Relaxed structures: amorphous Ge25Sb17As14Se44

A learned potential made each cell by melting and quenching, and DFT then relaxed it at 0 K.

A cell of the glass, with its volume free (As14Ge24Sb16Se43), relaxed in r2SCAN+rVV10:
97
Lattice="14.0062 0 0 0 14.0062 0 0 0 14.0062" pbc="T T T"
Ge 12.1 3.943 0.106
Se 11.519 11.275 0.063
Ge 6.901 1.093 0.237
Sb 2.3 5.342 0.221
Se 11.365 6.261 0.436
As 9.949 2.666 0.572
As 9.863 9.739 0.879
Sb 1.486 1.017 0.999
Se 8.215 11.498 1.111
Se 10.673 0.414 1.234
Sb 4.794 4.29 1.378
Sb 2.451 8.608 1.387
Se 5.057 0.05 1.761
Se 4.954 8.066 1.936
As 0.421 12.791 1.897
Se 13.535 3.547 1.961
As 7.76 4.698 2.812
Ge 11.307 6.447 2.83
Se 13.38 9.969 2.839
Ge 9.89 3.486 2.915
Ge 4.492 2.102 2.986
Se 1.39 6.675 3.006
Sb 8.682 7.211 3.093
Sb 8.794 13.601 3.055
Se 2.237 12.289 3.4
Ge 13.252 7.744 3.584
Ge 1.706 9.981 3.554
As 12.082 4.287 3.756
Se 2.466 1.83 4.26
Sb 12.125 0.711 4.398
Se 10.71 12.429 4.533
Se 9.651 1.749 4.584
Se 6.265 1.787 4.551
Se 4.352 5.146 4.623
Se 5.018 9.874 4.953
Sb 6.758 4.313 5.298
Sb 2.039 8.069 5.534
Se 8.051 7.151 5.566
Sb 7.702 9.813 5.679
Ge 2.936 3.548 5.877
Se 13.466 7.879 5.948
Se 0.718 4.279 6.169
Se 10.951 4.977 6.54
Sb 13.871 12.686 6.621
Se 4.05 13.21 6.731
Se 7.527 12.746 6.794
As 12.79 1.179 6.934
Ge 4.264 10.842 6.932
Se 10.291 9.644 7.162
Se 2.008 10.115 7.286
Ge 10.015 12.333 7.276
As 4.075 2.517 7.828
Se 10.63 0.933 7.966
Sb 9.535 3.404 7.96
Ge 2.041 13.337 8.039
Se 4.793 6.118 8.14
As 6.868 8.725 8.111
Ge 12.346 11.663 8.638
As 1.944 1.676 8.765
Sb 0.494 5.037 8.781
Sb 11.855 6.24 8.854
Ge 6.761 12.297 9.024
Se 13.336 9.401 9.15
Ge 8.963 9.476 9.139
As 5.319 10.306 9.066
As 3.844 4.379 9.482
Se 7.322 1.806 9.922
As 13.012 2.968 9.923
As 5.936 7.08 10.051
Sb 1.728 9.526 10.1
Se 8.849 11.672 10.105
Se 2.521 12.067 10.106
As 10.825 4.152 10.177
Ge 5.699 0.09 10.434
Se 7.584 5.438 10.471
Ge 6.034 3.644 10.71
Se 12.802 12.921 10.76
Se 9.929 8.114 10.883
Sb 3.118 1.173 11.179
Se 13.457 6.492 11.357
Ge 12.212 10.494 11.524
Ge 0.828 13.648 11.936
Ge 13.474 4.22 11.982
Se 4.014 6.498 12.424
Se 1.736 3.523 12.477
Se 6.435 9.572 12.505
Se 0.373 9.759 12.61
Se 6.501 13.275 12.586
Ge 8.619 8.647 12.893
Se 5.318 2.797 13.226
Se 13.41 0.952 13.439
Ge 9.605 12.848 13.373
Ge 1.183 11.837 13.633
Ge 5.673 7.631 13.705
Ge 3.706 13.727 13.65
Se 3.486 11.278 13.79
Se 7.823 6.575 13.866

A cell of the glass, with its volume free (As14Ge26Sb18Se45), relaxed in r2SCAN+rVV10:
103
Lattice="14.3379 0 0 0 14.3379 0 0 0 14.3379" pbc="T T T"
As 2.699 4.257 0.057
Se 10.763 6.544 0.185
Sb 5.723 8.553 0.31
Se 4.4 1.439 0.706
Se 7.006 13.13 0.702
Se 12.68 13.071 0.765
Ge 6.829 6.124 0.891
Sb 1.558 11.201 1.235
Se 4.128 11.479 1.312
Ge 10.315 12.811 1.327
Se 0.432 7.17 1.389
Ge 6.335 0.721 1.912
Se 1.338 3.462 1.883
Ge 9.099 6.548 1.897
Ge 3.095 7.359 2.084
Se 8.094 2.326 2.189
Se 12.195 2.279 2.302
Ge 10.142 0.857 2.354
Ge 13.301 0.165 2.528
Ge 2.859 1.692 2.537
As 1.403 14.057 2.491
Sb 5.672 4.559 2.865
Se 6.242 8.595 2.978
Se 10.254 4.844 3.188
Se 12.166 8.647 3.329
Sb 9.487 8.897 3.26
Se 2.32 9.192 3.625
Sb 4.614 10.497 3.716
As 10.435 11.856 3.71
As 3.287 5.498 3.832
Se 5.52 0.061 4.067
As 8.399 13.072 4.374
Ge 12.279 13.248 4.407
As 4.293 2.106 4.517
Sb 9.267 1.189 4.826
Ge 1.353 13.366 4.811
Se 14.024 11.718 4.938
Ge 9.143 5.316 5.219
As 6.719 5.533 5.159
Se 13.171 5.757 5.566
Ge 12.126 7.969 5.61
As 4.054 6.914 5.664
As 9.685 7.706 5.692
Se 3.273 12.561 5.807
Sb 13.285 2.355 5.947
Se 11.593 0.306 6.312
Sb 1.579 7.848 6.446
As 6.123 3.555 6.527
Se 0.85 0.575 6.632
Se 7.116 10.484 6.647
Ge 3.308 1.29 6.737
Ge 8.708 12.367 6.741
Se 9.978 4.021 7.043
As 13.082 9.583 7.121
Se 2.427 3.574 7.322
Se 3.365 9.332 7.623
Sb 4.408 5.253 7.723
Se 7.312 14.256 7.716
Ge 13.349 5.548 7.938
Sb 8.636 8.839 7.906
Sb 2.102 11.505 8.202
Se 13.263 3.177 8.404
Sb 7.916 3.434 8.523
Sb 10.789 10.733 8.522
Se 1.027 6.524 8.732
Ge 4.375 0.599 9.047
Se 11.458 6.466 9.045
Se 4.434 12.417 8.977
Se 7.505 5.826 9.562
Sb 12.607 8.74 9.63
Se 10.426 0.367 9.769
Ge 8.185 13.675 9.814
Se 2.084 0.825 10.014
Sb 2.235 3.403 10.156
As 8.589 11.35 10.331
Se 13.391 12.37 10.256
Ge 6.24 8.912 10.582
Se 4.855 3.269 10.759
Se 2.087 10.35 10.881
Ge 10.503 2.351 11.349
Se 6.816 0.374 11.448
Se 12.957 1.512 11.412
Ge 6.064 5.27 11.454
Ge 3.849 12.17 11.537
Ge 11.727 13.595 11.728
Se 4.835 7.209 11.871
Se 8.633 8.38 11.869
Ge 0.268 11.421 12.013
Se 1.371 7.371 12.219
Se 5.647 10.641 12.207
Sb 9.505 5.895 12.376
As 9.511 11.735 12.557
Se 2.143 2.453 12.881
Se 13.286 4.543 13.063
Ge 8.295 13.838 13.14
Se 13.215 9.934 13.261
As 7.434 4.529 13.401
Se 9.858 1.253 13.539
Se 1.442 12.883 13.508
Sb 13.954 2.139 13.796
Ge 0.828 5.743 13.804
Ge 0.957 8.932 14.034
Sb 8.479 9.66 14.152

A cell of the glass, with its volume free (As14Ge24Sb16Se43), relaxed in r2SCAN+rVV10:
97
Lattice="13.9092 0 0 0 13.9092 0 0 0 13.9092" pbc="T T T"
Se 3.93 9.446 0.122
Se 9.19 4.446 0.197
Sb 1.594 8.278 0.249
As 12.545 7.383 0.254
Se 2.766 12.507 0.546
Sb 1.768 1.032 0.648
Se 6.115 6.571 0.618
Se 12.64 3.5 0.819
Sb 2.154 5.513 0.849
Se 7.282 9.982 0.808
Ge 9.446 9.053 1.036
Sb 5.695 0.091 1.471
Se 10.941 10.799 1.485
Ge 9.5 0.049 1.602
Ge 7.689 12.172 1.808
Se 7.713 1.589 2.213
Ge 0.969 10.001 2.426
Sb 8.245 5.106 2.543
Ge 12.032 6.863 2.638
Ge 11.595 0.867 2.938
Se 4.158 2.814 3.05
Se 9.591 7.499 2.977
Se 13.063 12.563 2.991
Se 1.156 5.401 3.304
As 10.317 3.637 3.582
Se 6.027 8.012 3.727
Sb 4.772 10.314 3.684
Se 13.112 8.732 3.781
As 0.383 1.957 4.031
Ge 11.444 10.803 3.964
Se 8.347 11.376 4.011
Se 2.447 9.474 4.354
Ge 11.85 5.228 4.546
Ge 2.761 1.579 4.599
As 2.705 13.015 4.563
Ge 0.278 13.544 4.909
Ge 4.246 4.173 5.021
As 2.751 6.163 4.977
Se 10.488 0.312 5.07
Ge 13.434 3.647 5.598
Se 6.453 4.9 5.63
Sb 9.719 2.613 5.98
As 5.757 7.18 5.982
Ge 7.265 12.1 6.004
Ge 11.357 7.198 6.081
Se 6.926 0.58 6.219
As 5.178 10.774 6.347
Se 3.607 2.514 6.621
Ge 1.128 5.2 6.655
Sb 8.222 8.103 6.678
Se 12.877 12.748 6.704
As 3.929 12.887 6.73
Se 13.663 7.191 7.055
As 0.429 10.909 7.142
Se 11.973 3.027 7.342
Se 9.239 11.541 7.349
Se 9.409 5.933 7.588
Ge 2.128 12.347 8.348
Se 2.718 8.487 8.402
Ge 7.072 0.572 8.612
Se 1.377 0.703 8.553
Se 1.774 4.633 8.893
Se 7.112 8.69 8.976
Sb 3.831 6.21 9.097
Se 9.307 1.119 9.23
As 11.302 8.831 9.297
Ge 13.178 10.502 9.266
Ge 8.093 10.889 9.309
Se 6.231 12.382 9.43
Se 5.406 1.894 9.664
Sb 4.337 9.922 9.849
Se 11.945 12.497 9.774
Sb 13.031 6.805 9.861
Sb 9.233 6.684 10.261
Sb 0.108 13.828 10.716
Se 7.191 5.068 10.752
As 2.433 11.568 10.759
Se 12.761 2.253 10.879
Se 11.158 5.096 10.862
Sb 0.678 9.194 11.184
Sb 9.002 2.475 11.421
Se 9.01 11.013 11.487
Se 3.358 6.367 11.626
Ge 10.945 9.511 11.635
Ge 6.458 1.639 11.832
Se 2.666 1.477 12.149
Sb 5.189 8.153 12.163
Ge 3.706 13.179 12.279
Se 12.883 10.466 12.677
As 6.162 13.304 12.774
Se 10.098 0.546 13.047
Ge 12.22 1.776 13.128
As 10.252 7.589 13.095
Se 5.386 3.223 13.239
Ge 7.029 4.933 13.187
As 13.66 5.272 13.399
Se 13.415 13.819 13.899

A cell of the glass, with its volume free (As14Ge26Sb18Se45), relaxed in r2SCAN+rVV10:
103
Lattice="14.3619 0 0 0 14.3619 0 0 0 14.3619" pbc="T T T"
Se 6.747 5.108 0.028
Se 3.468 2.868 0.051
Ge 4.375 5.043 0.29
Se 8.994 8.002 0.322
As 11.688 13.856 0.312
Se 3.471 10.187 0.434
Se 13.385 3.102 0.568
Se 13.901 12.957 0.693
As 10.73 9.306 1.325
Sb 5.241 1.549 1.535
Sb 6.873 9.091 1.537
Sb 0.845 1.6 1.7
Se 12.991 6.447 1.761
Ge 8.767 10.981 2.292
Sb 7.119 6.149 2.426
Se 3.369 14.208 2.357
Sb 11.404 1.046 2.507
Se 4.385 5.77 2.632
Se 6.913 13.263 2.589
Sb 1.014 6.349 2.769
Se 1.078 9.19 2.963
As 4.652 10.414 3.283
Se 8.032 2.16 3.435
Ge 4.074 3.311 3.412
Se 13.687 0.618 3.603
Se 1.646 3.32 3.605
Ge 4.832 12.846 3.664
Ge 12.13 5.997 3.947
Se 10.473 13.381 3.912
Se 10.942 3.966 3.957
Sb 13.059 9.352 4.205
Se 10.481 7.713 4.399
Ge 7.085 4.083 4.567
Ge 2.751 9.652 4.68
Sb 8.17 14.256 4.735
Se 8.424 10.698 4.854
As 14.254 5.784 5.155
Ge 6.153 10.092 5.175
Se 4.98 3.457 5.624
Se 5.828 7.717 5.69
Sb 13.638 11.78 5.705
As 2.144 13.275 5.697
As 3.39 7.521 5.841
As 4.654 13.442 6.081
As 14.24 7.994 6.179
Ge 10.543 3.947 6.332
Sb 8.789 7.452 6.413
As 1.752 11.002 6.438
Ge 8.298 4.845 6.62
Se 10.2 1.588 6.725
Se 5.225 11.318 7.043
Se 13.448 0.621 7.622
As 12.597 4.502 7.63
Se 2.153 4.864 7.76
Ge 12.715 6.979 7.856
Ge 1.195 13.926 7.931
Se 2.664 1.425 8.101
Se 3.213 8.379 8.097
Se 13.069 10.951 8.137
Se 7.004 0.501 8.423
Sb 10.461 8.071 8.708
Ge 8.958 1.951 8.751
Sb 11.645 13.394 8.783
Sb 7.627 4.267 9.136
Ge 1.912 6.701 9.239
Sb 1.057 3.103 9.323
Se 8.85 11.831 9.336
Sb 5.227 2.316 9.749
Sb 0.926 11.853 9.715
As 11.645 4.281 9.879
As 14.011 7.416 9.917
Ge 7.32 13.377 10.309
Se 10.238 0.823 10.38
As 9.938 6.042 10.391
Se 5.294 12.206 10.41
Se 7.368 8.69 10.579
Se 5.458 6.105 10.959
Se 3.446 9.305 10.987
Ge 13.286 13.134 10.97
As 13.524 5.291 11.124
Se 2.838 3.393 11.26
Ge 3.144 5.788 11.255
Ge 8.843 10.393 11.254
Se 11.088 9.642 11.509
Ge 4.177 14.105 11.499
Se 14.037 0.942 11.739
Se 6.702 2.658 11.878
Ge 5.465 8.332 12.111
Se 2.131 12.87 12.252
Ge 7.337 0.428 12.454
Sb 10.189 2.844 12.531
Sb 11.529 6.593 12.612
Ge 2.392 10.517 12.741
Se 0.136 9.725 12.875
Ge 13.196 11.758 13.113
Se 8.785 11.745 13.206
Ge 12.401 1.512 13.401
Se 2.827 6.512 13.557
Se 5.498 13.831 13.644
Ge 10.99 10.749 13.694
Ge 5.705 10.28 13.784
Se 8.913 1.101 14.108
Se 10.484 4.831 14.228

A cell of the glass, with its volume free (As14Ge24Sb16Se43), relaxed in r2SCAN+rVV10:
97
Lattice="14.0109 0 0 0 14.0109 0 0 0 14.0109" pbc="T T T"
Ge 13.339 8.867 0.312
Ge 9.699 2.514 0.403
As 5.14 6.068 0.549
Ge 7.609 6.45 0.678
Se 1.27 7.449 0.672
Se 5.18 10.571 1.321
Ge 6.795 12.352 1.46
Sb 2.88 13.654 1.467
Ge 12.246 4.365 1.597
Se 8.293 8.563 1.558
Se 12.263 12.797 1.75
Ge 10.5 0.506 1.892
Se 8.58 4.813 2.115
As 11.696 9.301 2.15
Se 8.973 11.718 2.195
Sb 6.7 2.162 2.358
As 0.778 4.048 2.481
Sb 4.131 3.529 2.861
Ge 3.002 9.04 2.859
Ge 6.375 9.19 2.919
Se 1.362 12.132 2.867
Se 5.781 13.818 3.035
Se 11.452 2.407 3.236
Se 11.779 7.142 3.193
As 0.363 1.821 3.408
As 4.887 7.407 3.484
Se 2.859 1.334 3.649
As 9.12 13.582 3.744
As 12.773 10.594 3.957
Sb 9.336 6.598 4.069
As 1.559 7.537 4.342
Sb 3.198 11.249 4.565
Se 6.905 10.658 4.707
Se 7.815 2.746 4.77
Sb 0.105 5.214 4.807
As 10.562 10.484 5.024
Ge 13.959 9.008 5.362
As 10.849 12.9 5.394
Ge 10.277 2.573 5.563
Ge 4.302 4.135 5.583
Se 13.623 2.338 5.789
Se 10.486 5.008 5.826
Ge 5.047 7.461 5.905
Se 6.2 5.443 6.438
Se 1.29 10.803 6.415
As 2.625 7.298 6.557
Ge 6.862 1.64 6.673
Se 4.545 1.995 6.723
As 2.067 4.884 6.664
As 8.878 8.083 6.75
Se 12.752 7.725 6.937
Se 7.097 13.32 6.854
Sb 6.551 9.456 6.999
Sb 1.306 1.315 7.518
Ge 9.458 13.335 7.468
Sb 10.974 9.607 7.57
Ge 2.902 9.725 8.183
Se 8.01 2.91 8.314
Se 13.594 13.693 8.645
Sb 13.866 5.257 8.787
Sb 8.495 6.47 8.831
Se 3.221 12.318 8.828
Se 11.449 2.777 9.176
Se 3.615 6.226 9.212
Se 9.091 11.576 9.221
Sb 9.49 1.131 9.506
Se 1.144 3.011 9.572
Se 10.804 7.207 9.891
Se 1.168 9.281 9.87
Se 6.89 8.214 9.969
Ge 1.507 6.928 10.134
Se 5.926 0.499 10.214
Ge 1.187 12.613 10.404
Ge 13.093 1.516 10.528
Sb 5.169 12.042 10.642
Sb 11.267 11.105 10.73
Ge 5.303 6.651 10.81
Se 6.045 4.377 10.968
Sb 2.518 0.685 11.587
Se 11.287 13.41 11.979
Se 8.603 2.401 12.181
Ge 10.328 7.761 12.159
Ge 6.754 0.963 12.389
Se 8.634 6.153 12.562
Ge 2.182 6.66 12.572
Se 9.763 10.019 12.576
Se 3.487 12.418 12.56
Se 2.429 4.272 12.849
As 4.438 7.694 12.847
Se 13.985 10.754 12.907
Ge 4.812 4.196 12.98
Se 12.403 7.075 13.049
Se 7.373 12.821 13.175
Se 11.932 2.939 13.544
Ge 13.093 12.911 13.561
Se 5.035 1.93 13.819
Sb 0.772 0.958 13.851

A cell of the glass, with its volume free (As14Ge26Sb18Se45), relaxed in r2SCAN+rVV10:
103
Lattice="14.3008 0 0 0 14.3008 0 0 0 14.3008" pbc="T T T"
As 9.819 4.474 0.253
Se 2.601 7.035 0.301
Ge 7.833 0.283 0.448
Se 11.351 11.749 0.446
As 8.562 9.223 0.487
Sb 2.956 11.802 1.43
Se 13.719 4.327 1.471
As 8.215 6.988 1.492
Se 9.94 0.595 1.595
Se 5.176 10.11 1.606
Se 0.188 13.434 1.664
Ge 4.429 14.085 1.824
Se 3.096 3.884 1.87
Ge 11.512 5.062 1.964
Ge 9.368 2.855 2.119
Se 11.672 7.41 2.164
Se 6.734 13.708 2.359
Se 13.908 9.755 2.467
Se 7.074 3.423 2.628
Sb 2.949 8.13 2.831
Ge 13.996 11.942 3.442
Se 4.97 6.573 3.51
Sb 6.947 8.305 3.498
Ge 2.605 2.528 3.608
As 0.917 6.427 3.625
Se 10.81 3.706 3.8
Se 0.36 1.837 4.026
As 4.09 0.679 4.105
Sb 10.6 8.694 4.2
Ge 6.081 2.14 4.404
Ge 0.029 8.556 4.516
Se 11.834 12.194 4.475
As 1.621 12.106 4.982
Se 8.756 7.127 5.132
Se 7.8 0.84 5.436
As 1.992 9.702 5.435
Se 2.996 3.623 5.844
Ge 1.522 5.591 5.846
Se 8.535 11.709 5.846
Sb 5.977 12.171 5.794
Sb 5.607 4.327 5.96
Se 12.445 8.243 5.983
Se 5.274 9.702 6.193
Se 12.166 1.035 6.288
Sb 0.34 2 6.601
Ge 12.577 12.898 6.617
Se 8.905 4.291 6.678
Se 13.895 4.578 6.878
Se 2.884 7.046 7.114
As 0.623 12.547 7.187
Ge 7.94 2.209 7.378
As 9.102 9.914 7.372
Ge 0.769 10.058 7.717
Se 3.276 0.293 7.841
Ge 6.845 9.038 7.861
As 6.239 6.668 8.127
Se 5.814 2.895 8.152
Sb 11.387 2.626 8.524
Sb 4.872 12.642 8.501
Ge 8.342 5.561 8.685
Ge 11.493 12.084 8.733
Se 9.363 1.053 8.89
Se 10.044 7.232 8.904
Sb 1.431 7.774 9.196
Se 2.656 10.052 9.292
Se 12.82 10.143 9.31
Sb 8.887 11.688 9.382
Se 6.437 14.165 9.821
Se 13.225 1.482 9.982
Se 6.182 9.776 10.082
Sb 2.324 0.48 10.27
Se 3.081 2.959 10.414
Ge 5.849 7.403 10.432
Ge 12.304 13.629 10.51
Sb 11.994 6.454 10.572
As 10.807 4.066 10.962
Ge 8.424 4.62 10.98
Se 3.685 6.759 11.167
As 10.111 10.313 11.306
Se 7.36 2.53 11.35
Sb 4.583 13.44 11.754
Ge 12.936 10.278 11.887
Se 13.967 12.647 11.91
Se 10.403 14.161 11.863
Ge 7.517 6.648 12.064
Se 0.773 8.743 12.126
Se 0.124 5.323 12.232
Ge 9.19 8.404 12.567
Ge 3.231 8.764 12.783
Sb 2.584 3.499 12.91
Se 11.299 7.295 12.946
Ge 9.877 12.094 12.932
As 11.098 2.907 13.12
Se 0.661 1.779 13.349
Se 2.597 11.936 13.285
Se 7.602 12.593 13.374
Ge 13.429 3.597 13.553
Sb 4.308 1.229 13.784
Sb 6.762 2.72 13.88
As 6.196 9.356 13.87
Ge 0.108 7.205 14.044
Ge 12.729 13.72 14.117
Sb 6.053 6.569 14.282
